Relaxed structures: Fm-3m Ag(111) on P63/mmc Hf3Al3C5(0001)

4 cells of Ag(111) on 3 of Hf3Al3C5(0001), with [1-10] along [1-100]; the film is strained by −0.6% and −0.6% in the plane and +0.6% along its normal. The learned potential PET-MAD placed the film on the substrate, for up to three pairs of terminations. DFT then relaxed up to 6 Å on each side of the interface, with the rest of the substrate held and the rest of the film rigid, and the same atoms of each slab alone.

The interface (Ag20Al9C15Hf9), relaxed in r2SCAN+rVV10:
53
Lattice="0 5.737 0 -4.9684 -2.8685 0 0 0 38.4" pbc="T T F"
Al -3.315 -0.002 7.269
Al -1.659 2.866 7.269
Al -0.003 5.735 7.269
C -1.659 0.953 7.489
C -3.315 3.822 7.489
C -0.003 3.822 7.489
Al -3.311 -1.911 9.448
Al -4.967 0.957 9.448
Al -1.655 0.957 9.448
C -3.312 0.001 10.358
C 0 0.001 10.358
C -1.656 2.869 10.358
Hf -1.657 -0.957 11.741
Hf -3.313 1.912 11.741
Hf -0.001 1.911 11.741
C -3.312 -1.912 13.037
C -1.656 0.956 13.037
C 0 3.825 13.037
Hf -3.31 -0.001 14.374
Hf -1.656 2.87 14.373
Hf -0.001 5.736 14.373
C -4.967 -0.956 15.727
C -3.311 1.912 15.727
C -1.655 4.781 15.727
Hf -3.315 -1.914 17.003
Hf -4.964 0.954 17.002
Hf -1.655 0.961 17.003
C -3.31 0 18.441
C -4.963 2.868 18.439
C -1.653 2.866 18.44
Al -4.967 -0.957 19.302
Al -3.311 1.914 19.301
Al -1.653 4.781 19.261
Ag -4.164 -2.395 21.582
Ag -4.121 0.469 21.58
Ag -1.658 1.94 21.582
Ag -1.656 -0.952 21.795
Ag -3.32 1.914 24.002
Ag -3.333 -0.966 24.065
Ag -0.838 0.491 24.07
Ag -0.825 3.338 24.066
Ag -2.499 0.468 26.406
Ag -0.015 1.902 26.406
Ag -2.499 3.337 26.406
Ag -0.015 4.771 26.406
Ag -4.155 0.464 28.77
Ag -1.671 1.898 28.77
Ag -4.155 3.333 28.77
Ag -1.671 4.767 28.77
Ag -3.327 -0.967 31.145
Ag -0.843 0.467 31.145
Ag -3.327 1.902 31.145
Ag -0.843 3.336 31.145

The strained slab of Fm-3m Ag(111) alone (Ag20), relaxed in r2SCAN+rVV10:
20
Lattice="0 5.737 0 -4.9684 -2.8685 0 0 0 23.04" pbc="T T F"
Ag -4.149 -2.376 6.781
Ag -1.664 -0.939 6.784
Ag -4.147 0.497 6.783
Ag -1.663 1.93 6.785
Ag -3.316 -0.94 9.161
Ag -0.833 0.498 9.162
Ag -3.32 1.931 9.163
Ag -0.832 3.364 9.163
Ag -2.495 0.484 11.521
Ag -0.011 1.919 11.521
Ag -2.495 3.353 11.521
Ag -0.011 4.787 11.521
Ag -4.151 -2.388 13.885
Ag -1.667 -0.954 13.885
Ag -4.151 0.48 13.885
Ag -1.667 1.915 13.885
Ag -3.323 -0.951 16.259
Ag -0.839 0.484 16.259
Ag -3.323 1.918 16.259
Ag -0.839 3.352 16.259

The interface (Ag20Al9C15Hf9), relaxed in r2SCAN+rVV10:
53
Lattice="0 5.737 0 -4.9684 -2.8685 0 0 0 38.4" pbc="T T F"
Al -4.964 -0.955 7.37
Al -3.308 1.913 7.37
Al -1.652 4.782 7.37
C -3.307 -0.001 7.907
C -4.963 2.868 7.907
C -1.651 2.868 7.907
Hf -3.313 -1.913 9.581
Hf -1.657 0.956 9.581
Hf -0.001 3.824 9.581
C -3.313 1.911 10.778
C -0.001 1.911 10.778
C -1.657 4.779 10.778
Hf -3.312 0 12.144
Hf 0 0 12.144
Hf -1.656 2.869 12.144
C -3.312 -1.912 13.5
C -1.656 0.956 13.5
C 0 3.825 13.5
Hf -4.967 -0.955 14.758
Hf -3.31 1.912 14.758
Hf -1.656 4.78 14.758
C -3.306 -0.001 16.204
C -4.964 2.867 16.24
C -1.65 2.867 16.204
Al -4.96 0.939 17.035
Al -1.663 0.964 17.037
Al -3.293 3.83 17.035
C -4.953 0.946 19.026
C -1.648 0.958 19.028
C -3.293 3.824 19.026
Al -4.957 2.865 19.113
Al -3.296 -0.005 19.17
Al -1.641 2.869 19.171
Ag -4.825 0.114 21.534
Ag -2.22 1.365 21.513
Ag -2.401 4.277 21.555
Ag -4.758 2.878 21.77
Ag -1.473 2.848 23.893
Ag -3.96 -1.415 23.973
Ag -1.489 -0.035 23.958
Ag -3.926 1.408 23.957
Ag -3.139 -0.045 26.303
Ag -0.655 1.389 26.303
Ag -3.139 2.823 26.303
Ag -0.655 4.258 26.303
Ag -4.795 -0.049 28.667
Ag -2.311 1.385 28.667
Ag -4.795 2.819 28.667
Ag -2.311 4.254 28.667
Ag -3.967 -1.48 31.041
Ag -1.483 -0.046 31.041
Ag -3.967 1.388 31.041
Ag -1.483 2.822 31.041
